Relaxed surfaces of Zn2InAgS4 (I-4)

Miller indices refer to the conventional cell with roughly a = 5.6 Å, c = 11.1 Å. A slab's termination, or an adsorbate's site, needn't be the most stable one. Unless it was free, the lattice is the bulk crystal's, which may come from another functional.

A (102) slab (6 Ag, 6 In, 24 S and 12 Zn atoms), relaxed in r2SCAN with the first 16 atoms held:
48
Lattice="5.6087 0 0 0 15.7971 0 0 0 24.4764" pbc="T T F"
S 1.429 0.075 11.149
Zn 2.804 1.958 11.262
S 1.547 3.924 11.292
Zn 2.804 5.907 11.262
Ag 2.804 9.857 11.262
S 1.258 11.861 11.254
In 2.804 13.806 11.262
S 1.375 7.768 11.353
S 4.234 5.982 13.124
S 4.062 1.971 13.228
In 0 3.916 13.236
Zn 0 7.865 13.236
Zn 0 11.814 13.236
Ag 0 15.764 13.236
S 4.351 9.831 13.267
S 4.179 13.676 13.327
S 1.575 4.123 6.88
S 1.111 0.127 7.198
S 1.289 11.693 7.24
S 1.453 7.899 7.314
Ag 2.351 13.849 7.727
In 2.391 2.048 7.808
Zn 2.497 5.951 7.787
Zn 2.449 9.922 7.867
Ag 0.249 3.93 9.04
S 4.275 9.983 9.217
Zn 0.103 11.901 9.161
Zn 0.003 15.742 9.222
S 4.147 5.868 9.331
In 5.579 7.908 9.3
S 4.33 13.811 9.295
S 4.246 1.927 9.408
S 1.427 11.867 15.118
Zn 2.779 2.014 15.217
S 1.315 7.789 15.161
S 1.658 15.748 15.183
S 1.417 3.889 15.263
In 2.816 9.795 15.267
Zn 2.864 13.667 15.284
Ag 3.097 5.912 15.49
In 5.251 15.776 16.521
Zn 5.291 4.016 16.744
Zn 5.237 7.728 16.736
Ag 5.177 11.654 16.784
S 4.144 2.058 17.122
S 4.072 13.836 17.246
S 4.054 9.563 17.359
S 4.419 5.834 17.609

A (110) slab (6 Ag, 6 In, 24 S and 12 Zn atoms), relaxed in r2SCAN:
48
Lattice="7.9319 0 0 0 11.1229 0 0 0 26.2979" pbc="T T F"
S 5.868 7.364 6.812
S 1.813 1.666 6.903
Zn 1.906 10.953 8.023
Zn 5.948 9.058 8.256
In 6.024 5.754 8.518
Zn 1.955 2.796 8.781
S 3.952 10.029 8.927
S 0.14 9.681 9.03
S 3.932 4.227 9.122
S 0.074 4.306 9.18
Ag 6.028 2.847 9.608
Ag 2.47 8.26 9.667
S 2.044 1.446 10.924
S 5.98 6.729 10.954
Zn 3.876 11.076 10.994
In 0.083 11.034 11.095
S 5.871 1.155 11.329
In 3.957 5.305 11.349
Zn 7.873 5.323 11.256
S 1.877 6.666 11.354
S 3.81 9.577 12.855
Zn 1.969 8.164 13.124
Ag 5.929 8.205 13.124
S 0.127 9.58 13.126
Ag 2.003 2.643 13.174
Zn 5.963 2.602 13.174
S 7.805 4.018 13.172
S 4.122 4.015 13.443
S 6.055 1.104 14.944
In 3.975 10.867 14.949
S 2.061 6.716 14.969
Zn 0.059 10.884 15.042
In 7.849 5.473 15.202
S 1.952 1.167 15.343
Zn 4.055 5.515 15.304
S 5.888 7.008 15.374
Ag 5.461 2.698 16.631
Ag 1.904 8.409 16.69
S 7.858 9.868 17.118
S 4 9.789 17.176
S 7.792 4.119 17.268
S 3.979 4.467 17.371
Zn 5.977 8.357 17.517
In 1.908 0.193 17.78
Zn 1.984 3.496 18.042
Zn 6.026 5.392 18.275
S 6.119 7.228 19.395
S 2.064 1.803 19.486

A (103) slab (8 Ag, 8 In, 32 S and 16 Zn atoms), relaxed in r2SCAN with the first 22 atoms held:
64
Lattice="10.4677 0 0 3.0052 10.8074 0 0 0 26.7717" pbc="T T F"
S 6.749 2.461 11.36
S 8.252 7.865 11.36
Zn 8.138 0.648 11.839
Zn 9.641 6.051 11.839
S 10.327 1.344 12.254
S 11.83 6.748 12.254
Zn 2.904 5.014 12.613
Zn 4.407 10.418 12.613
S 3.526 0.503 13.066
S 5.029 5.907 13.066
Ag 6.636 3.976 13.386
Ag 8.138 9.38 13.386
S 8.946 4.939 13.77
S 10.448 10.343 13.77
In 10.367 2.939 14.159
In 11.87 8.342 14.159
S 2.241 3.715 14.453
S 3.744 9.118 14.453
Zn 3.63 1.901 14.932
Zn 5.133 7.305 14.932
S 5.819 2.598 15.347
S 7.322 8.002 15.347
S 7.642 2.669 7.461
S 9.018 7.969 7.467
S 0.829 1.111 7.918
Ag 5.688 1.436 7.915
S 2.323 6.46 7.963
In 10.414 6.322 8.414
In 8.961 0.912 8.485
S 5.856 5.616 9.052
S 4.262 0.07 9.207
Zn 3.644 5.13 9.178
Zn 4.997 10.499 9.16
Zn 8.832 9.067 9.421
Zn 7.325 3.868 9.487
S 9.554 4.605 9.978
S 11.046 10.018 9.973
Ag 11.072 2.505 10.08
Ag 12.576 7.893 10.066
S 2.884 3.619 10.684
S 4.381 9.007 10.709
In 4.421 1.708 11.137
In 5.942 7.048 11.067
Zn 7.345 0.886 15.709
Zn 8.798 6.258 15.766
S 9.532 1.671 16.12
S 11.025 7.06 16.1
S 2.907 0.725 16.81
Ag 2.039 5.007 16.791
S 4.357 6.157 16.797
Ag 3.563 10.422 16.806
In 5.917 4.261 17.304
In 7.334 9.489 17.384
S 9.765 10.257 17.487
Zn 9.824 3.406 17.605
S 8.236 5.04 17.643
Zn 11.472 8.669 17.646
Zn 2.946 2.5 18.304
Zn 4.551 7.894 18.385
Ag 6.073 1.274 18.823
S 1.184 3.778 18.78
S 2.763 9.181 18.821
S 4.88 3.241 19.304
S 6.519 8.373 19.306

A (101) slab (3 Ag, 3 In, 12 S and 6 Zn atoms), relaxed in r2SCAN with the first 10 atoms held:
24
Lattice="5.6087 0 0 -2.8044 6.2285 0 0 0 28.7807" pbc="T T F"
S 4.062 0.594 11.565
Ag 2.804 4.923 12.208
S 1.375 2.972 12.956
Zn 2.804 1.178 13.46
S -1.258 5.535 14.117
Zn 0 3.661 14.712
S 4.234 1.839 15.202
In 2.804 6.144 15.964
S 1.258 4.297 16.573
Ag 2.804 2.398 17.216
S 1.144 5.427 7.692
Ag -0.037 0.852 7.955
Zn 2.479 4.082 8.87
S 1.636 1.958 9.165
Zn 2.925 0.005 9.612
S -1.315 4.429 10.175
In -0.03 2.447 11.029
S 1.341 0.465 17.926
Zn -0.027 4.962 18.516
S -1.163 2.983 19.068
Zn 0.025 1.039 19.88
S 1.339 5.538 20.281
In 2.422 3.369 20.424
S 1.447 1.559 21.548
